Relaxed crystal structures

Zn8Ge8Sb15Te (C2), relaxed in HSEsol:
{"group": "C2", "cell": {"a": 12.193, "b": 12.102, "c": 13.477, "beta": 115.89}, "sites": [["Zn", "4c", 0.0585, 0, 0.3754], ["Zn", "4c", 0.0599, 0.5047, 0.3759], ["Zn", "4c", 0.0604, 0.7561, 0.8719], ["Zn", "4c", 0.0712, 0.2584, 0.8797], ["Ge", "4c", 0.1842, 0.0066, 0.123], ["Ge", "4c", 0.1855, 0.5062, 0.1255], ["Ge", "4c", 0.1862, 0.2549, 0.6247], ["Ge", "4c", 0.2075, 0.7537, 0.6345], ["Sb", "2a", 0, 0.3804, 0], ["Sb", "2a", 0, 0.8785, 0], ["Sb", "2b", 0, 0.1295, 0.5], ["Sb", "4c", 0.1069, 0.1269, 0.2419], ["Sb", "4c", 0.1242, 0.6323, 0.2528], ["Sb", "4c", 0.1269, 0.3839, 0.7504], ["Sb", "4c", 0.1298, 0.8793, 0.7505], ["Sb", "4c", 0.2451, 0.6329, 0.9975], ["Sb", "4c", 0.2473, 0.3839, 0.5007], ["Te", "2b", 0, 0.6442, 0.5]]}

Zn8Ge8Sb15N (C2), relaxed in HSEsol:
{"group": "C2", "cell": {"a": 11.99, "b": 12.088, "c": 13.016, "beta": 116.84}, "sites": [["Zn", "4c", 0.1431, 0, 0.6004], ["Zn", "4c", 0.1871, 0.298, 0.1174], ["Zn", "4c", 0.1902, 0.7867, 0.1448], ["Zn", "4c", 0.1945, 0.5427, 0.6211], ["Ge", "4c", 0.049, 0.8081, 0.4001], ["Ge", "4c", 0.0506, 0.5511, 0.8611], ["Ge", "4c", 0.0638, 0.2875, 0.3768], ["Ge", "4c", 0.0694, 0.0409, 0.88], ["Sb", "2a", 0, 0.1702, 0], ["Sb", "2a", 0, 0.6738, 0], ["Sb", "2b", 0, 0.4197, 0.5], ["Sb", "4c", 0.1147, 0.9173, 0.261], ["Sb", "4c", 0.1242, 0.1536, 0.7361], ["Sb", "4c", 0.1302, 0.675, 0.7413], ["Sb", "4c", 0.1363, 0.416, 0.2581], ["Sb", "4c", 0.2409, 0.4179, 0.9793], ["Sb", "4c", 0.2439, 0.6712, 0.4879], ["N", "2b", 0, 0.8956, 0.5]]}

Zn8Ge8Sb15O (C2), relaxed in HSEsol:
{"group": "C2", "cell": {"a": 12.027, "b": 12.033, "c": 13.167, "beta": 117.16}, "sites": [["Zn", "4c", 0.1465, 0, 0.5953], ["Zn", "4c", 0.1891, 0.2851, 0.1198], ["Zn", "4c", 0.1904, 0.5334, 0.6246], ["Zn", "4c", 0.1922, 0.7721, 0.1397], ["Ge", "4c", 0.0491, 0.5371, 0.861], ["Ge", "4c", 0.0598, 0.7985, 0.3981], ["Ge", "4c", 0.0628, 0.2759, 0.3749], ["Ge", "4c", 0.0671, 0.0277, 0.8809], ["Sb", "2a", 0, 0.1595, 0], ["Sb", "2a", 0, 0.6594, 0], ["Sb", "2b", 0, 0.4063, 0.5], ["Sb", "4c", 0.1214, 0.9056, 0.2554], ["Sb", "4c", 0.1228, 0.1402, 0.7393], ["Sb", "4c", 0.1228, 0.666, 0.741], ["Sb", "4c", 0.1399, 0.4039, 0.2598], ["Sb", "4c", 0.2405, 0.4052, 0.9819], ["Sb", "4c", 0.2487, 0.654, 0.4931], ["O", "2b", 0, 0.8883, 0.5]]}

Zn8Ge8Sb15As (C2), relaxed in HSEsol:
{"group": "C2", "cell": {"a": 12.107, "b": 12.115, "c": 13.364, "beta": 116.83}, "sites": [["Zn", "4c", 0.1768, 0, 0.6164], ["Zn", "4c", 0.1869, 0.26, 0.1231], ["Zn", "4c", 0.1884, 0.5082, 0.625], ["Zn", "4c", 0.1885, 0.7569, 0.1298], ["Ge", "4c", 0.0596, 0.5108, 0.8719], ["Ge", "4c", 0.0597, 0.7623, 0.381], ["Ge", "4c", 0.0623, 0.2574, 0.3744], ["Ge", "4c", 0.0642, 0.0079, 0.8763], ["Sb", "2a", 0, 0.1346, 0], ["Sb", "2a", 0, 0.636, 0], ["Sb", "2b", 0, 0.3841, 0.5], ["Sb", "4c", 0.1235, 0.8834, 0.2525], ["Sb", "4c", 0.1256, 0.1296, 0.7468], ["Sb", "4c", 0.1269, 0.6358, 0.7484], ["Sb", "4c", 0.1286, 0.3836, 0.2518], ["Sb", "4c", 0.2477, 0.3827, 0.9949], ["Sb", "4c", 0.2496, 0.6328, 0.4995], ["As", "2b", 0, 0.8793, 0.5]]}

Zn8Ge8Sb15As (C2), relaxed in HSE06:
{"group": "C2", "cell": {"a": 12.241, "b": 12.258, "c": 13.492, "beta": 116.86}, "sites": [["Zn", "4c", 0.1768, 0, 0.6165], ["Zn", "4c", 0.1869, 0.2599, 0.1232], ["Zn", "4c", 0.1883, 0.5081, 0.6249], ["Zn", "4c", 0.1885, 0.7569, 0.1298], ["Ge", "4c", 0.0598, 0.5106, 0.872], ["Ge", "4c", 0.0596, 0.7622, 0.381], ["Ge", "4c", 0.0624, 0.2574, 0.3744], ["Ge", "4c", 0.0642, 0.0078, 0.8762], ["Sb", "2a", 0, 0.1339, 0], ["Sb", "2a", 0, 0.6353, 0], ["Sb", "2b", 0, 0.3833, 0.5], ["Sb", "4c", 0.1229, 0.8834, 0.2526], ["Sb", "4c", 0.125, 0.1298, 0.7469], ["Sb", "4c", 0.1262, 0.6356, 0.7483], ["Sb", "4c", 0.1279, 0.3836, 0.2518], ["Sb", "4c", 0.2478, 0.3832, 0.9952], ["Sb", "4c", 0.2496, 0.6333, 0.4996], ["As", "2b", 0, 0.8788, 0.5]]}

Zn8Ge8Sb15P (C2), relaxed in HSEsol:
{"group": "C2", "cell": {"a": 12.036, "b": 12.065, "c": 13.366, "beta": 116.55}, "sites": [["Zn", "4c", 0.1699, 0, 0.6116], ["Zn", "4c", 0.1867, 0.2661, 0.1222], ["Zn", "4c", 0.1888, 0.513, 0.6248], ["Zn", "4c", 0.1887, 0.761, 0.1325], ["Ge", "4c", 0.0581, 0.5168, 0.8703], ["Ge", "4c", 0.0582, 0.7689, 0.3839], ["Ge", "4c", 0.0623, 0.2619, 0.374], ["Ge", "4c", 0.0654, 0.0127, 0.877], ["Sb", "2a", 0, 0.1401, 0], ["Sb", "2a", 0, 0.642, 0], ["Sb", "2b", 0, 0.389, 0.5], ["Sb", "4c", 0.1222, 0.8887, 0.2538], ["Sb", "4c", 0.1259, 0.1328, 0.7452], ["Sb", "4c", 0.1278, 0.6419, 0.7475], ["Sb", "4c", 0.1307, 0.3892, 0.253], ["Sb", "4c", 0.2465, 0.3875, 0.9922], ["Sb", "4c", 0.2496, 0.6376, 0.499], ["P", "2b", 0, 0.8808, 0.5]]}

Zn8Ge8BiSb15 (C2), relaxed in HSEsol:
{"group": "C2", "cell": {"a": 12.162, "b": 12.155, "c": 13.511, "beta": 116.7}, "sites": [["Zn", "4c", 0.062, 0, 0.8745], ["Zn", "4c", 0.0626, 0.7513, 0.3746], ["Zn", "4c", 0.0643, 0.2497, 0.3772], ["Zn", "4c", 0.065, 0.4948, 0.8687], ["Ge", "4c", 0.1867, 0.0003, 0.6257], ["Ge", "4c", 0.187, 0.2498, 0.1242], ["Ge", "4c", 0.1877, 0.5009, 0.6238], ["Ge", "4c", 0.1886, 0.7495, 0.1263], ["Bi", "2a", 0, 0.6162, 0], ["Sb", "2a", 0, 0.1235, 0], ["Sb", "2b", 0, 0.3749, 0.5], ["Sb", "2b", 0, 0.8743, 0.5], ["Sb", "4c", 0.1218, 0.1258, 0.7492], ["Sb", "4c", 0.1244, 0.6262, 0.7485], ["Sb", "4c", 0.125, 0.8757, 0.2502], ["Sb", "4c", 0.1259, 0.3736, 0.2515], ["Sb", "4c", 0.249, 0.6261, 0.4978], ["Sb", "4c", 0.2488, 0.8754, 0.0001]]}

Zn8Ge8Sb15S (C2), relaxed in HSEsol:
{"group": "C2", "cell": {"a": 12.125, "b": 12.048, "c": 13.372, "beta": 116.22}, "sites": [["Zn", "4c", 0.0559, 0, 0.3893], ["Zn", "4c", 0.0597, 0.4824, 0.3748], ["Zn", "4c", 0.0631, 0.2363, 0.8747], ["Zn", "4c", 0.0654, 0.7436, 0.8729], ["Ge", "4c", 0.1848, 0.4898, 0.1211], ["Ge", "4c", 0.1858, 0.9857, 0.1309], ["Ge", "4c", 0.1869, 0.7388, 0.6254], ["Ge", "4c", 0.1936, 0.2293, 0.6232], ["Sb", "2a", 0, 0.3602, 0], ["Sb", "2a", 0, 0.8613, 0], ["Sb", "2b", 0, 0.612, 0.5], ["Sb", "4c", 0.1148, 0.6101, 0.2456], ["Sb", "4c", 0.1223, 0.1144, 0.2562], ["Sb", "4c", 0.1232, 0.8716, 0.7462], ["Sb", "4c", 0.1271, 0.3569, 0.747], ["Sb", "4c", 0.2462, 0.8665, 0.4995], ["Sb", "4c", 0.2494, 0.1148, 0.0053], ["S", "2b", 0, 0.1277, 0.5]]}

Zn8Ge8Sb15Se (C2), relaxed in HSEsol:
{"group": "C2", "cell": {"a": 12.15, "b": 12.068, "c": 13.418, "beta": 116.1}, "sites": [["Zn", "4c", 0.0574, 0, 0.3839], ["Zn", "4c", 0.0592, 0.4879, 0.3749], ["Zn", "4c", 0.062, 0.243, 0.8735], ["Zn", "4c", 0.0679, 0.748, 0.8758], ["Ge", "4c", 0.1847, 0.495, 0.1219], ["Ge", "4c", 0.1855, 0.9926, 0.1286], ["Ge", "4c", 0.1867, 0.7437, 0.6251], ["Ge", "4c", 0.1995, 0.2377, 0.6277], ["Sb", "2a", 0, 0.366, 0], ["Sb", "2a", 0, 0.8675, 0], ["Sb", "2b", 0, 0.6174, 0.5], ["Sb", "4c", 0.1117, 0.6154, 0.2441], ["Sb", "4c", 0.123, 0.12, 0.2548], ["Sb", "4c", 0.1248, 0.8747, 0.748], ["Sb", "4c", 0.1286, 0.3644, 0.7485], ["Sb", "4c", 0.2466, 0.872, 0.5], ["Sb", "4c", 0.2476, 0.1206, 0.002], ["Se", "2b", 0, 0.133, 0.5]]}
